Relaxed structures: In0.375Al0.0625Ga0.5625As0.125Sb0.875/Al0.4375Ga0.5625As0.25Sb0.75 on AlAs0.25Sb0.75(001)

Each layer is strained to the substrate's lattice, and an alloy is one quasirandom cell.

Bulk In0.375Al0.0625Ga0.5625As0.125Sb0.875, strained in its (001) plane (1 Al, 2 As, 9 Ga, 6 In and 14 Sb atoms), relaxed in r2SCAN+rVV10:
32
Lattice="8.5419 0 0 0 8.5419 0 0 0 12.7636" pbc="T T T"
Ga 0.042 0.041 0.687
Ga 4.237 0.038 0.696
Al 0.036 4.247 0.742
Ga 4.235 4.242 0.746
Sb 6.398 -0.001 2.19
Sb 6.386 4.274 2.209
Sb 2.154 0.096 2.312
Sb 2.159 4.179 2.326
Ga 2.189 2.148 3.966
In 6.355 2.142 3.962
In 2.187 6.399 3.982
In 6.344 6.399 3.971
Sb 0.098 2.185 5.507
Sb 8.531 6.35 5.635
Sb 4.173 2.166 5.702
Sb 4.268 6.367 5.831
In 0.036 0.039 7.214
Ga 4.228 0.034 7.235
In 0.029 4.22 7.405
Ga 4.235 4.226 7.407
Sb 6.32 0.105 8.793
As 6.309 4.158 8.808
As 2.228 4.261 8.912
Sb 2.218 8.539 8.904
Ga 2.169 2.226 10.341
Ga 6.37 2.225 10.333
Ga 2.177 6.307 10.341
In 6.379 6.316 10.327
Sb 0 2.172 11.854
Sb 4.269 2.172 11.913
Sb 0.104 6.389 11.956
Sb 4.18 6.382 12.013

A superlattice of the two layers (14 Al, 7 As, 25 Ga, 9 In and 41 Sb atoms), relaxed in r2SCAN:
96
Lattice="8.5419 0 0 0 8.5419 0 0 0 37.1179" pbc="T T T"
Al 0.044 4.274 0.736
Ga 4.216 4.262 0.692
Ga 4.258 0.01 0.796
Ga 0.018 8.534 0.825
Sb 6.37 4.282 2.174
Sb 2.166 4.211 2.314
Sb 6.388 8.531 2.302
Sb 2.161 0.061 2.376
Ga 2.196 2.166 3.95
In 6.35 2.185 3.98
In 2.191 6.378 4.036
In 6.325 6.356 4.005
Sb 0.108 2.202 5.499
Sb 4.164 2.182 5.704
Sb 8.519 6.337 5.655
Sb 4.268 6.357 5.867
In 0.035 0.049 7.2
Ga 4.227 0.045 7.233
In 0.029 4.212 7.414
Ga 4.231 4.219 7.418
Sb 6.318 0.112 8.784
As 6.304 4.156 8.8
As 2.23 4.258 8.905
Sb 2.217 8.541 8.899
Ga 2.173 2.233 10.326
Ga 6.361 2.231 10.317
Ga 2.188 6.297 10.325
In 6.371 6.315 10.307
Sb 8.538 2.189 11.808
Sb 4.268 2.188 11.902
Sb 0.104 6.371 11.911
Sb 4.181 6.365 12.009
Ga 0.049 0.044 13.345
Ga 4.227 0.043 13.415
Al 0.023 4.243 13.476
Ga 4.244 4.236 13.535
Sb 6.426 0.007 14.84
Sb 2.119 0.108 14.987
Sb 6.412 4.271 14.997
Sb 2.127 4.158 15.074
In 2.13 6.428 16.645
Ga 2.131 2.108 16.695
In 6.414 2.074 16.678
In 6.406 6.474 16.667
Sb 0.091 2.096 18.339
Sb 4.183 2.094 18.332
Sb 0.009 6.447 18.405
Sb 4.257 6.447 18.402
Al 0.004 4.26 19.845
Al 4.27 4.259 19.853
Al 0.117 0.011 19.97
Ga 4.174 0.015 19.961
Sb 6.405 0.018 21.417
Sb 2.133 4.279 21.386
Sb 6.412 4.264 21.416
As 2.142 8.533 21.399
Al 2.14 2.028 22.808
Ga 2.128 6.5 22.836
Al 6.41 2.136 22.99
Ga 6.417 6.419 22.957
Sb 0.07 2.121 24.441
Sb 4.21 2.122 24.436
Sb 4.225 6.425 24.416
Sb 0.051 6.426 24.463
Ga 4.157 4.279 25.942
Ga 0.11 0.021 26.006
Al 0.14 4.254 26.004
Ga 4.166 8.538 25.969
As 2.16 0.014 27.412
Sb 6.387 0.019 27.398
As 2.173 4.258 27.418
Sb 6.38 4.254 27.406
Ga 2.154 6.412 28.716
Al 2.232 2.133 28.786
Ga 6.395 6.425 28.885
Ga 6.293 2.118 28.965
Sb 0.038 2.122 30.311
As 4.206 2.11 30.324
Sb 0.055 6.427 30.305
Sb 4.22 6.416 30.331
Al 4.237 4.154 31.736
Ga 4.163 0.082 31.8
Al 0.02 4.276 31.817
Al 0.126 0.003 31.885
As 2.159 0.017 33.295
Sb 6.387 0.008 33.271
Sb 2.151 4.258 33.346
Sb 6.381 4.27 33.305
Ga 2.16 6.523 34.737
Al 2.13 2.008 34.766
Al 6.414 2.121 34.845
Ga 6.379 6.43 34.833
Sb 4.248 2.097 36.332
Sb 0.034 6.447 36.316
Sb 4.233 6.445 36.345
Sb 0.026 2.091 36.361
